Relaxed point defects in SrAl4O7 (C2/c)

Each is one defect in a periodic cell, named by the atoms that it adds and removes. Nearby atoms may have rearranged, and its site needn't be the most stable one. Unless it was free, the lattice is the bulk crystal's, which may come from another functional.

Na in place of one Sr atom (Al64NaO112Sr15, charge -1), relaxed in r2SCAN:
192
Lattice="-3.125 9.0297 10.6495 3.125 9.0297 -10.6495 -14.6213 0 5.2854" pbc="T T T"
O 0.88 9.344 -8.209
O -1.847 9.521 -7.472
Al -0.16 9.808 -6.904
Sr 1.951 7.327 -6.67
O -4.574 9.247 -6.676
Al -3.007 8.488 -6.583
O 0.161 11.369 -6.221
O -7.3 9.523 -5.88
O 0.075 8.693 -5.556
O -10.028 9.343 -5.143
O -2.637 8.53 -4.812
O -3.604 11.201 -4.421
Al -0.962 8.242 -4.23
Al -0.394 5.041 -4.057
Al -6.931 9.564 -4.111
Sr -5.358 6.22 -4.013
O -5.364 8.799 -4.015
Sr 1.173 10.733 -4.007
O 1.171 13.315 -3.989
Al -3.802 9.563 -3.922
Al -9.795 8.26 -3.797
Al -3.225 12.759 -3.767
O -0.592 6.684 -3.573
O -7.087 11.206 -3.609
O -1.551 4.009 -3.159
O -8.097 8.543 -3.222
O -1.554 13.047 -3.183
O -0.708 9.361 -2.898
O -4.272 4.172 -2.437
O -10.751 8.564 -2.381
O -4.261 13.203 -2.431
O -3.423 9.517 -2.153
O -4.383 6.848 -1.763
O -10.904 11.344 -1.82
Al -8.271 5.298 -1.599
Al -1.749 9.803 -1.569
Al -7.729 8.491 -1.457
Al -1.162 3.937 -1.373
O -6.154 9.244 -1.353
Sr -6.144 11.827 -1.352
Al -1.174 12.998 -1.415
Sr 0.387 7.298 -1.325
Al -4.59 8.483 -1.262
Al -11.114 12.967 -1.325
O 0.39 13.755 -1.332
Al -10.556 9.798 -1.161
Al -4.004 5.29 -1.105
Al -4.004 14.327 -1.101
O -1.37 2.314 -0.88
O -7.891 6.852 -0.941
O -1.373 11.36 -0.914
O -2.338 5 -0.52
O -8.869 9.531 -0.548
O -2.337 14.022 -0.517
O -8.015 4.173 -0.269
O -8.005 13.202 -0.264
O -1.49 8.681 -0.241
O -5.054 4.849 0.222
O -11.574 9.38 0.212
O -5.042 13.881 0.232
O -10.722 4.015 0.483
O -4.203 8.533 0.506
O -10.726 13.036 0.461
O -5.188 2.176 0.908
O -11.688 6.686 0.878
O -5.162 11.203 0.901
Al -9.05 3.728 1.066
Al -2.531 8.238 1.091
Al -9.059 12.753 1.056
Al -2.478 17.291 1.095
Al -8.491 9.57 1.211
Al -1.952 14.081 1.25
O -13.447 4.285 1.287
O -0.39 4.32 1.329
Al -1.956 5.039 1.251
Sr -6.922 6.228 1.309
O -6.926 8.808 1.319
Sr -6.917 15.25 1.313
Al -5.342 0.533 1.41
Al -11.885 5.05 1.379
Al -5.362 9.567 1.404
Al -11.882 14.07 1.358
Al -11.319 8.247 1.527
Al -4.797 3.732 1.558
Al -4.784 12.759 1.56
O -8.67 2.171 1.72
O -2.168 6.683 1.75
O -8.676 11.204 1.73
O -2.152 15.711 1.754
O -9.646 8.535 2.117
O -3.114 13.044 2.147
O -3.141 4.04 2.152
O -8.797 4.853 2.394
O -2.267 9.366 2.416
O -8.8 13.878 2.387
O -5.842 4.18 2.888
O -12.355 8.676 2.871
O -5.822 13.201 2.896
O -11.502 5.005 3.145
O -11.503 14.025 3.132
O -4.974 9.52 3.17
O -12.436 2.339 3.52
O -12.471 11.361 3.536
O -5.947 6.854 3.563
O -5.945 15.878 3.569
Al -9.833 5.296 3.731
Al -9.836 14.322 3.721
Al -3.301 9.804 3.755
Al -2.739 3.964 3.905
O -14.224 4.728 3.941
Al -9.262 8.49 3.881
Al -2.733 13 3.916
Al -9.266 17.518 3.881
Sr -7.701 2.798 3.975
Al -12.662 3.964 4.044
O -1.176 4.727 4.004
O -7.7 9.253 3.974
Sr -7.701 11.83 3.974
Al -12.666 12.999 4.034
Sr -14.224 16.356 3.968
Al -6.137 8.49 4.068
Al -12.113 0.778 4.202
Al -5.568 5.297 4.218
Al -12.099 9.804 4.193
Al -5.564 14.323 4.228
O -9.454 6.854 4.386
O -2.928 11.361 4.413
O -9.456 15.878 4.379
O -3.898 5.007 4.803
O -10.425 9.521 4.778
O -3.897 14.026 4.817
O -9.559 4.179 5.061
O -3.044 8.676 5.077
O -9.579 13.201 5.053
O -13.131 9.366 5.533
O -6.604 4.853 5.555
O -6.601 13.879 5.562
O -12.261 4.038 5.798
O -5.753 8.535 5.832
O -12.287 13.041 5.803
O -13.23 6.682 6.199
O -6.723 11.204 6.219
O -13.246 15.71 6.194
Al -10.604 3.732 6.391
Al -4.08 8.247 6.421
Al -10.616 12.758 6.389
Al -10.037 9.566 6.544
Na -15.009 1.796 6.614
Al -3.516 5.051 6.569
Sr -8.479 6.228 6.64
O -8.474 8.808 6.629
Sr -15.01 10.734 6.617
O -15.011 13.31 6.617
Al -13.445 5.038 6.698
Al -6.908 9.57 6.737
Al -13.448 14.081 6.699
Al -12.868 8.238 6.857
Al -6.341 12.753 6.893
O -10.237 11.202 7.047
O -3.71 6.687 7.071
O -11.196 8.534 7.443
O -10.347 4.849 7.727
O -3.823 9.38 7.736
O -10.358 13.88 7.717
O -13.909 8.682 8.189
O -13.064 4.999 8.468
O -6.528 9.529 8.495
O -13.063 14.021 8.465
O -7.51 6.852 8.889
O -14.027 11.36 8.862
Al -11.398 5.29 9.054
Al -4.841 9.798 9.108
Al -10.808 8.484 9.21
Sr -15.787 7.298 9.272
O -9.244 9.243 9.3
Sr -9.258 11.826 9.302
O -15.789 13.756 9.279
Al -7.669 8.491 9.405
Al -14.226 12.998 9.364
Al -13.65 9.803 9.517
O -11.019 6.849 9.711
O -11.975 9.519 10.1
O -4.647 8.563 10.328
O -14.69 9.361 10.847
O -7.301 8.542 11.17
O -14.806 6.683 11.521
Al -11.596 9.563 11.87
O -10.034 8.798 11.963
Sr -16.57 10.733 11.954
Al -14.436 8.242 12.178
O -12.761 8.531 12.76
O -15.473 8.694 13.503

Be in place of one Al atom (Al31BeO56Sr8, charge -1), loosely relaxed in r2SCAN:
96
Lattice="-1.5625 9.0297 5.3248 -1.5625 -9.0297 5.3248 11.4963 0 5.3642" pbc="T T T"
Sr -0.382 1.776 1.41
Al 1.725 -0.749 1.583
O 3.412 -0.48 2.155
O 0.71 -0.254 2.915
O 0.532 2.442 3.641
Al 3.784 -0.522 3.923
Sr -1.12 -1.701 3.991
O 5.365 0.213 4.016
O -1.064 4.709 3.957
Al 0.391 -5.037 4.072
Al 6.936 -0.546 4.097
Be 0.388 3.958 4.116
Al 0.951 0.89 4.248
O 3.567 -2.162 4.418
O 2.641 0.533 4.815
O 3.46 -4.824 5.11
O 10.032 -0.378 5.1
O 3.529 4.191 5.14
O -0.053 0.317 5.574
O 0.747 -5.002 5.848
O 0.782 4.029 5.799
O 7.317 -0.496 5.865
O -0.2 -2.364 6.281
O 6.357 2.174 6.272
O -0.229 6.718 6.281
Al 2.415 -5.287 6.441
Al 8.998 -0.785 6.445
Al 2.409 3.735 6.409
Al 3.015 0.553 6.583
Sr -1.893 1.731 6.626
Sr 4.544 -2.808 6.678
O 4.581 -0.213 6.674
Al -0.373 5.035 6.665
Sr 4.571 6.196 6.673
Al -0.411 -4.003 6.829
Al 6.155 0.534 6.761
Al 6.704 -5.289 6.931
Al 0.194 -0.8 6.906
Al 6.738 3.727 6.946
O 2.825 -6.846 7.083
O 9.354 -2.336 7.125
O 2.811 2.183 7.096
O 8.363 -5.007 7.531
O 1.871 -0.504 7.478
O 8.404 4.024 7.535
O 2.665 -4.179 7.782
O 9.235 0.349 7.768
O 2.703 4.84 7.77
O 5.638 -4.843 8.248
O -0.838 -0.337 8.239
O 5.677 4.165 8.266
O 6.529 0.48 8.53
O -0.016 5.004 8.476
O -0.059 -4.085 8.562
O 5.516 -2.177 8.929
O -0.963 2.351 8.904
O 5.57 6.844 8.926
Al 1.588 -3.763 9.118
Al 8.205 0.783 9.112
Al 1.641 5.304 9.077
O 10.334 -4.275 9.239
Al 2.227 -0.555 9.25
Al 8.773 -5.047 9.319
Sr -2.67 -1.793 9.313
O 3.79 0.218 9.345
Sr 3.777 2.825 9.334
Al 8.862 3.981 9.321
Sr 3.772 -6.215 9.359
Al 5.357 -0.536 9.428
Al 5.914 -3.731 9.585
Al -0.601 0.793 9.564
Al 5.961 5.288 9.592
O 8.574 -6.696 9.794
O 1.997 -2.187 9.754
O 8.563 2.335 9.778
O 1.077 0.497 10.143
O 7.577 -4.01 10.164
O 7.627 5.002 10.184
O 8.469 -0.35 10.434
O 4.904 -4.181 10.938
O -1.636 0.368 10.899
O 4.894 4.86 10.918
O 5.754 -0.474 11.19
O 4.754 2.186 11.592
O 9.532 -4.723 11.85
Al 7.43 -0.765 11.778
Al 7.974 -3.966 11.942
Al 1.456 0.544 11.909
O 9.55 4.275 11.947
O 3.021 -0.221 12.009
Al 7.989 5.044 11.974
Al 4.585 0.546 12.094
O 7.779 -2.326 12.437
O 7.694 0.37 13.091
O 4.981 0.487 13.857
Al 6.665 0.775 14.447

Be in place of one Al atom (Al31BeO56Sr8, charge +1, atomic moments summing to 1.7 μB), loosely relaxed in r2SCAN:
96
Lattice="-1.5625 9.0297 5.3248 -1.5625 -9.0297 5.3248 11.4963 0 5.3642" pbc="T T T"
Al 1.741 -0.744 1.552
O 3.421 -0.491 2.134
O 0.714 -0.242 2.876
O 0.558 2.429 3.692
Al 3.778 -0.548 3.897
Sr -1.133 -1.73 3.992
O 5.369 0.188 3.995
O -1.072 4.599 4.015
Al 0.388 -5.045 4.117
Al 6.955 -0.558 4.11
Al 0.978 0.821 4.247
Be 0.484 3.935 4.194
O 3.558 -2.166 4.429
O 2.657 0.524 4.8
O 3.417 -4.838 5.119
O 10.028 -0.33 5.121
O 3.539 4.177 5.158
O -0.063 0.297 5.548
O 0.784 4.029 5.82
O 0.703 -5.032 5.894
O 7.313 -0.507 5.872
O 6.359 2.161 6.249
O -0.206 6.725 6.237
O -0.226 -2.38 6.312
Al 2.427 3.728 6.432
Al 2.393 -5.295 6.461
Al 8.993 -0.782 6.453
Al 3.004 0.549 6.57
Sr -1.921 1.704 6.644
Sr 4.539 -2.83 6.673
O 4.584 -0.204 6.663
Sr 11.095 1.746 6.716
Al -0.328 5.073 6.714
Sr 4.567 6.182 6.663
Al 6.17 0.536 6.776
Al 6.715 -5.293 6.883
Al -0.414 -4.005 6.876
Al 0.185 -0.806 6.899
Al 6.715 3.718 6.914
O 2.799 -6.852 7.102
O 9.374 -2.341 7.1
O 2.792 2.167 7.101
O 8.404 -5.019 7.444
O 1.867 -0.518 7.457
O 8.393 4.008 7.512
O 2.652 -4.183 7.794
O 9.239 0.333 7.788
O 2.672 4.841 7.782
O 5.684 -4.854 8.224
O -0.845 -0.31 8.219
O 5.656 4.163 8.227
O 6.519 0.472 8.54
O -0.05 5.029 8.503
O -0.055 -4.127 8.616
O 5.528 -2.183 8.907
O -0.961 2.371 8.879
O 5.562 6.852 8.891
Al 1.612 -3.77 9.146
Al 8.194 0.742 9.125
Al 1.625 5.303 9.1
Al 8.755 -5.055 9.215
Al 2.199 -0.568 9.227
Sr 3.804 -6.207 9.34
O 10.323 -4.308 9.273
Sr -2.695 -1.669 9.311
O 3.783 0.182 9.339
Sr 3.752 2.829 9.335
Al 8.753 3.918 9.275
Al 5.369 -0.56 9.441
Al -0.592 0.817 9.543
Al 5.925 5.292 9.545
Al 5.932 -3.735 9.553
O 8.568 -6.673 9.776
O 1.97 -2.184 9.765
O 8.549 2.299 9.788
O 7.616 -4.003 10.125
O 1.084 0.516 10.12
O 7.611 5.02 10.111
O 8.461 -0.376 10.454
O 4.934 -4.182 10.911
O -1.632 0.378 10.875
O 4.887 4.859 10.884
O 5.738 -0.493 11.202
O 4.764 2.179 11.561
Al 7.411 -0.784 11.792
O 9.586 4.343 11.774
Al 7.92 -3.954 11.892
Al 1.433 0.559 11.885
Al 7.979 5.073 11.876
O 3.017 -0.192 11.994
O 9.479 -4.702 12.117
Al 4.603 0.557 12.102
O 7.744 -2.344 12.469
O 7.681 0.351 13.107
O 4.965 0.501 13.864
Al 6.646 0.794 14.445

Be in place of one Al atom (Al31BeO56Sr8, atomic moments summing to 0.9 μB), loosely relaxed in r2SCAN:
96
Lattice="-1.5625 9.0297 5.3248 -1.5625 -9.0297 5.3248 11.4963 0 5.3642" pbc="T T T"
Sr -0.357 1.762 1.399
Al 1.752 -0.744 1.571
O 3.427 -0.486 2.152
O 0.717 -0.266 2.894
O 0.57 2.421 3.647
Al 3.796 -0.527 3.923
Sr -1.107 -1.709 3.992
O 5.37 0.221 4.013
Al 0.39 -5.047 4.114
Al 6.937 -0.539 4.085
O -1.09 4.596 4.077
Al 0.97 0.856 4.241
Be 0.487 3.888 4.183
O 3.567 -2.163 4.423
O 2.647 0.52 4.818
O 3.411 -4.834 5.121
O 10.048 -0.349 5.106
O 3.534 4.192 5.157
O -0.053 0.293 5.556
O 0.788 4.008 5.829
O 0.696 -5.028 5.892
O 7.331 -0.491 5.851
O -0.185 6.722 6.245
O -0.209 -2.379 6.302
O 6.354 2.165 6.261
Al 9.003 -0.77 6.441
Al 2.432 3.72 6.43
Al 2.386 -5.298 6.462
Al 3.025 0.537 6.585
Sr -1.88 1.687 6.623
Sr 4.518 -2.807 6.681
O 4.587 -0.233 6.665
Al 6.155 0.523 6.748
Al -0.311 5.067 6.706
Sr 4.565 6.21 6.666
Al 6.697 -5.295 6.893
Al -0.417 -3.996 6.892
Al 0.204 -0.807 6.901
Al 6.715 3.718 6.929
O 2.813 -6.851 7.094
O 9.374 -2.33 7.102
O 2.82 2.167 7.102
O 8.385 -5.014 7.453
O 1.875 -0.516 7.475
O 8.398 4.019 7.524
O 2.628 -4.18 7.793
O 9.251 0.343 7.779
O 2.679 4.835 7.783
O 5.663 -4.86 8.235
O -0.832 -0.313 8.223
O 5.66 4.161 8.246
O 6.532 0.456 8.516
O -0.043 5.023 8.501
O -0.088 -4.07 8.633
O 5.517 -2.187 8.915
O -0.951 2.365 8.887
O 5.554 6.853 8.903
Al 1.587 -3.754 9.148
Al 8.195 0.737 9.113
Al 1.633 5.306 9.098
Al 8.755 -5.06 9.223
O 10.328 -4.312 9.221
Al 2.231 -0.553 9.249
Sr -2.664 -1.674 9.31
O 3.794 0.214 9.333
Sr 3.749 2.805 9.34
Al 8.742 3.915 9.292
Sr 3.774 -6.227 9.351
Al 5.355 -0.547 9.417
Al 5.92 -3.737 9.56
Al -0.578 0.81 9.553
Al 5.915 5.297 9.562
O 8.581 -6.68 9.777
O 1.99 -2.178 9.767
O 8.517 2.295 9.795
O 7.606 -4.01 10.122
O 1.091 0.513 10.138
O 7.599 5.015 10.132
O 8.473 -0.381 10.444
O 4.934 -4.177 10.93
O -1.622 0.366 10.88
O 4.87 4.864 10.898
O 5.755 -0.482 11.181
O 4.756 2.179 11.569
Al 7.419 -0.777 11.782
O 9.588 4.348 11.78
Al 7.925 -3.951 11.889
Al 1.464 0.546 11.909
Al 7.973 5.076 11.899
O 3.025 -0.222 12.002
O 9.484 -4.688 12.069
Al 4.588 0.542 12.081
O 7.748 -2.34 12.465
O 7.702 0.356 13.097
O 4.987 0.49 13.845
Al 6.661 0.786 14.44

Be in place of one Al atom (Al31BeO56Sr8, charge +2, atomic moments summing to 0.9 μB), loosely relaxed in r2SCAN:
96
Lattice="-1.5625 9.0297 5.3248 -1.5625 -9.0297 5.3248 11.4963 0 5.3642" pbc="T T T"
Al 1.756 -0.801 1.568
O 3.449 -0.548 2.113
O 0.762 -0.336 2.928
O 0.455 2.218 3.794
Al 3.771 -0.577 3.885
Al 0.436 -5.108 4.039
Sr -1.106 -1.704 3.99
O 5.349 0.183 4.029
Be 1.212 0.611 4.019
Al 0.351 4.02 4.125
O -1.123 -4.304 4.202
Al 6.937 -0.555 4.169
O 3.576 -2.178 4.473
O 2.611 0.531 4.677
O 0.008 1.356 4.862
O 3.554 -4.891 5.079
O 3.519 4.514 5.101
O 9.934 -0.329 5.177
O 0.844 -5.108 5.8
O 0.82 4.085 5.834
O 7.243 -0.541 5.944
O -0.223 6.687 6.235
O -0.124 -2.416 6.317
O 6.329 2.157 6.276
Al 2.513 -5.347 6.403
Al 2.957 0.693 6.416
Al 2.512 3.891 6.403
Al 8.923 -0.823 6.518
Al -0.424 -4.128 6.575
Sr 4.665 -2.842 6.643
O 4.5 -0.16 6.623
Sr 11.03 1.597 6.685
Al 6.109 0.543 6.813
O -1.928 4.28 6.779
Al -0.369 5.062 6.773
Sr 4.696 6.219 6.762
Al 6.764 -5.342 6.943
O 3.004 2.328 6.936
Al 6.721 3.71 6.922
O 2.875 -6.883 7.121
O 9.371 -2.366 7.168
O 1.705 -0.134 7.354
O 8.442 -5.04 7.544
O 8.383 3.975 7.515
Al 0.374 -1.328 7.554
O 2.762 -4.202 7.72
O 9.212 0.296 7.84
O 2.751 4.944 7.772
O 5.715 -4.895 8.266
O -0.915 -0.435 8.291
O 5.708 4.206 8.258
O -0.011 -4.301 8.38
O 0.032 4.988 8.522
O 6.497 0.459 8.575
O -0.996 2.288 8.849
Al 1.599 -3.749 8.916
O 5.519 -2.215 8.932
O 1.44 -1.991 8.956
O 5.589 6.852 8.974
Al 2.18 -0.357 9.092
Al 1.695 5.295 9.115
Al 8.177 0.757 9.165
Al 8.796 -5.069 9.315
O 3.796 0.148 9.324
Sr 3.876 2.824 9.319
Al 8.728 3.942 9.271
Sr 3.82 -6.187 9.351
O 10.288 4.712 9.398
Al 5.371 -0.595 9.478
Al 5.957 -3.763 9.584
Al -0.648 0.759 9.57
Al 5.97 5.292 9.617
O 8.59 -6.709 9.797
O 8.523 2.325 9.812
O 1.057 0.525 10.138
O 7.628 -4.026 10.18
O 7.643 5.02 10.193
O 8.511 -0.335 10.515
O 4.916 -4.196 10.92
O -1.666 0.343 10.918
O 4.95 4.816 10.942
O 5.75 -0.544 11.231
O 4.827 2.138 11.582
Al 7.433 -0.824 11.819
Al 7.967 -4.019 11.948
Al 1.467 0.526 11.899
O 3.03 -0.259 11.977
Al 8.004 5.039 11.955
O 9.498 -4.868 12.071
Al 4.601 0.521 12.123
Sr 9.479 1.689 12.063
O 7.813 -2.384 12.46
O 7.642 0.291 13.161
O 4.924 0.5 13.896
Al 6.598 0.779 14.473
Sr 8.611 -1.72 14.753

Li in place of one Al atom (Al31LiO56Sr8, charge -2), loosely relaxed in r2SCAN:
96
Lattice="-1.5625 9.0297 5.3248 -1.5625 -9.0297 5.3248 11.4963 0 5.3642" pbc="T T T"
Sr -0.185 1.757 1.318
Al 1.884 -0.874 1.526
O 3.584 -0.607 2.092
O 0.892 -0.441 2.883
O 0.8 2.301 3.396
Sr -1.031 -1.708 3.921
Al 3.905 -0.577 3.885
Al 7.025 -0.534 4.049
O 5.455 0.219 3.972
Al 0.305 -5.034 4.136
Al 1.122 0.81 4.13
Li 0.28 3.938 4.05
O 3.616 -2.189 4.429
O 2.801 0.515 4.764
O 10.177 -0.389 5.042
O 3.319 -4.827 5.176
O 3.266 4.239 5.176
O 0.113 0.307 5.485
O 7.445 -0.39 5.794
O 0.63 -5.053 5.909
O -0.16 -2.351 6.145
O 0.548 3.72 6.092
O -0.057 6.592 6.211
O 6.192 2.19 6.273
Al 9.11 -0.736 6.384
Al 2.293 -5.331 6.5
Al 3.12 0.506 6.539
Sr -1.641 1.821 6.524
Al 2.248 3.636 6.47
O 4.675 -0.287 6.649
Al 6.215 0.527 6.711
Sr 4.357 6.196 6.739
Al -0.489 -3.935 6.815
Sr 4.409 -2.837 6.787
Al 0.307 -0.821 6.811
Al -0.429 4.992 6.765
Al 6.599 -5.248 7.028
Al 6.505 3.75 6.964
O 2.768 -6.896 7.081
O 9.362 -2.291 7.092
O 2.85 2.113 7.091
O 1.999 -0.603 7.414
O 8.121 4.033 7.565
O 8.22 -4.889 7.678
O 9.374 0.395 7.712
O 2.544 4.75 7.832
O 2.534 -4.248 7.857
O -0.68 -0.27 8.143
O 5.501 -4.87 8.344
O 5.455 4.154 8.318
O -0.17 -3.71 8.517
O 6.653 0.426 8.458
O -0.148 5.094 8.578
O -0.938 2.376 8.941
O 10.051 4.885 8.903
O 5.495 6.825 8.949
O 5.518 -2.207 8.981
Al 1.452 -3.69 9.146
Al 8.318 0.785 9.056
Al 1.541 5.299 9.144
O 10.262 -4.27 9.226
Sr -2.481 -1.809 9.237
Al 2.326 -0.56 9.202
O 3.885 0.219 9.292
Al 8.625 4.007 9.321
Sr 3.563 -6.194 9.41
Al 5.457 -0.536 9.389
Sr 3.631 2.795 9.402
Al 8.685 -4.996 9.509
Al -0.485 0.805 9.512
Al 5.819 -3.767 9.703
Al 5.772 5.265 9.658
O 8.615 -6.706 9.799
O 2.038 -2.156 9.769
O 8.613 2.333 9.767
O 1.215 0.561 10.077
O 7.392 4.896 10.286
O 7.423 -4.085 10.375
O 8.605 -0.347 10.367
O -1.459 0.26 10.851
O 4.648 -4.159 10.959
O 4.713 4.891 11.007
O 5.889 -0.368 11.125
O 4.725 2.229 11.632
Al 7.56 -0.701 11.728
O 9.483 -4.72 11.78
Al 1.544 0.533 11.868
O 9.458 4.352 11.883
O 3.119 -0.209 11.964
Al 7.87 5.051 12.048
Al 4.684 0.56 12.058
Al 7.947 -3.989 12.286
O 7.829 -2.25 12.418
O 7.84 0.457 13.025
O 5.119 0.414 13.796
Al 6.795 0.779 14.393

Li in place of one Al atom (Al31LiO56Sr8, atomic moments summing to 1.7 μB), loosely relaxed in r2SCAN:
96
Lattice="-1.5625 9.0297 5.3248 -1.5625 -9.0297 5.3248 11.4963 0 5.3642" pbc="T T T"
Sr -0.255 1.759 1.21
Al 1.863 -0.809 1.534
O 3.531 -0.55 2.127
O 0.815 -0.323 2.863
O 0.863 2.28 3.446
Sr -1.068 -1.726 3.942
Al 3.912 -0.568 3.902
Al 6.999 -0.535 4.05
O 5.446 0.244 3.974
Al 0.33 -5.032 4.149
Al 1.148 0.711 4.234
Li 0.315 3.963 4.202
O 3.572 -2.171 4.426
O 2.796 0.51 4.809
O 10.16 -0.331 5.072
O 3.299 -4.833 5.153
O 3.342 4.198 5.174
O 0.068 0.3 5.518
O 7.432 -0.417 5.793
O 0.609 -5.055 5.932
O 0.619 3.747 6.094
O -0.217 -2.356 6.209
O -0.083 6.654 6.241
O 6.319 2.19 6.262
Al 9.084 -0.72 6.4
Al 2.304 -5.319 6.501
Al 2.321 3.657 6.495
O 4.682 -0.275 6.636
Al 3.131 0.507 6.601
Sr -1.728 1.763 6.569
Sr 4.412 -2.829 6.733
Al 6.225 0.529 6.714
Al -0.382 5.023 6.74
Sr 4.429 6.194 6.705
Al 6.595 -5.284 6.931
Al -0.485 -3.946 6.868
Al 0.277 -0.826 6.861
Al 6.609 3.75 6.945
O 2.758 -6.882 7.094
O 9.363 -2.28 7.097
O 2.88 2.125 7.111
O 1.966 -0.585 7.435
O 8.261 -4.931 7.51
O 8.273 4.108 7.559
O 9.362 0.412 7.724
O 2.575 -4.227 7.843
O 2.589 4.79 7.833
O -0.725 -0.269 8.175
O 5.562 -4.895 8.286
O 5.544 4.142 8.274
O 6.634 0.42 8.465
O -0.125 -3.837 8.573
O -0.151 5.099 8.562
O 5.517 -2.204 8.914
O -0.961 2.384 8.927
O 5.469 6.836 8.92
Al 8.284 0.758 9.067
Al 1.549 5.305 9.13
Al 1.519 -3.717 9.158
Al 2.305 -0.562 9.228
Al 8.673 -5.047 9.254
O 10.252 -4.317 9.282
Sr -2.534 -1.714 9.269
O 3.865 0.213 9.282
Al 8.572 3.974 9.321
Sr 3.643 -6.21 9.388
Al 5.43 -0.547 9.373
Sr 3.644 2.795 9.387
Al -0.493 0.827 9.525
Al 5.833 -3.756 9.598
O 10.102 4.814 9.625
Al 5.752 5.277 9.6
O 8.573 -6.698 9.738
O 2.03 -2.167 9.775
O 8.564 2.318 9.763
O 1.185 0.552 10.097
O 7.505 -4.059 10.186
O 7.389 4.955 10.214
O 8.578 -0.369 10.386
O -1.511 0.305 10.85
O 4.794 -4.154 10.945
O 4.703 4.862 10.934
O 5.856 -0.435 11.123
O 4.737 2.183 11.581
Al 7.52 -0.737 11.733
Al 7.882 -3.944 11.935
Al 1.525 0.543 11.885
O 9.473 4.388 11.861
Al 7.863 5.109 11.933
O 3.083 -0.23 11.956
Al 4.649 0.524 12.035
O 9.434 -4.707 12.099
O 7.818 -2.298 12.435
O 7.81 0.403 13.043
O 5.08 0.412 13.781
Al 6.733 0.762 14.371

Li in place of one Al atom (Al31LiO56Sr8, charge -1, atomic moments summing to 0.8 μB), loosely relaxed in r2SCAN:
96
Lattice="-1.5625 9.0297 5.3248 -1.5625 -9.0297 5.3248 11.4963 0 5.3642" pbc="T T T"
Sr -0.181 1.786 1.349
Al 1.881 -0.856 1.534
O 3.572 -0.59 2.102
O 0.88 -0.424 2.881
O 1.388 -3.917 3.281
O 0.819 2.301 3.415
Sr -1.008 -1.715 3.925
Al 3.902 -0.569 3.89
Al 7.018 -0.521 4.041
O 5.449 0.234 3.977
Al 1.122 0.808 4.143
Al 0.301 -5.025 4.191
Li 0.425 3.918 4.175
O 3.6 -2.179 4.432
O 2.795 0.513 4.776
O 10.183 -0.391 5.048
O 3.283 -4.822 5.19
O 3.303 4.254 5.207
O 0.105 0.299 5.491
O 7.449 -0.4 5.786
O 0.586 -5.044 5.974
O 0.578 3.733 6.148
O -0.198 -2.347 6.189
O -0.061 6.609 6.217
O 6.289 2.195 6.266
Al 9.109 -0.725 6.387
Al 2.275 -5.327 6.527
Al 3.123 0.511 6.55
Sr -1.626 1.809 6.526
Al 2.282 3.651 6.501
O 4.682 -0.268 6.641
Al 6.231 0.529 6.706
Sr 4.389 6.203 6.736
Sr 4.386 -2.823 6.754
Al 0.306 -0.815 6.827
Al -0.403 5.013 6.788
Al 6.582 -5.269 6.948
Al -0.491 -3.907 6.916
Al 6.582 3.756 6.948
O 2.759 -6.891 7.095
O 9.345 -2.288 7.094
O 2.886 2.124 7.095
O 1.994 -0.59 7.427
O 8.244 -4.925 7.537
O 8.239 4.111 7.554
O 9.373 0.394 7.72
O 2.539 -4.241 7.877
O 2.561 4.764 7.865
O -0.684 -0.239 8.15
O 5.526 -4.889 8.29
O 5.524 4.147 8.287
O 6.65 0.416 8.455
O -0.15 -3.661 8.608
O 5.514 -2.198 8.93
O 5.491 6.843 8.923
O -0.946 2.401 8.957
Al 8.305 0.743 9.062
Al 1.491 -3.666 9.182
Sr -2.455 -1.744 9.24
Al 2.334 -0.542 9.215
Al 1.529 5.306 9.158
Al 8.662 -5.057 9.287
O 10.229 -4.309 9.326
O 3.889 0.239 9.292
Al 8.577 3.953 9.31
Sr 3.567 -6.213 9.415
Al 5.446 -0.535 9.376
Sr 3.624 2.801 9.389
Al -0.477 0.834 9.523
O 10.153 4.766 9.461
Al 5.805 -3.76 9.609
Al 5.764 5.284 9.61
O 8.585 -6.703 9.775
O 2.098 -2.142 9.787
O 8.547 2.306 9.764
O 1.213 0.567 10.087
O 7.47 -4.074 10.204
O 7.403 4.937 10.216
O 8.596 -0.383 10.378
O -1.468 0.259 10.839
O 4.711 4.884 10.949
O 4.754 -4.146 10.952
O 5.88 -0.398 11.12
O 4.731 2.204 11.583
Al 7.542 -0.703 11.738
Al 1.54 0.539 11.878
O 9.464 4.392 11.874
Al 7.861 5.096 11.946
Al 7.851 -3.921 11.951
O 3.108 -0.213 11.97
Al 4.674 0.544 12.042
O 9.413 -4.637 12.145
O 7.779 -2.273 12.439
O 7.845 0.438 13.039
O 5.114 0.422 13.784
Al 6.782 0.76 14.395
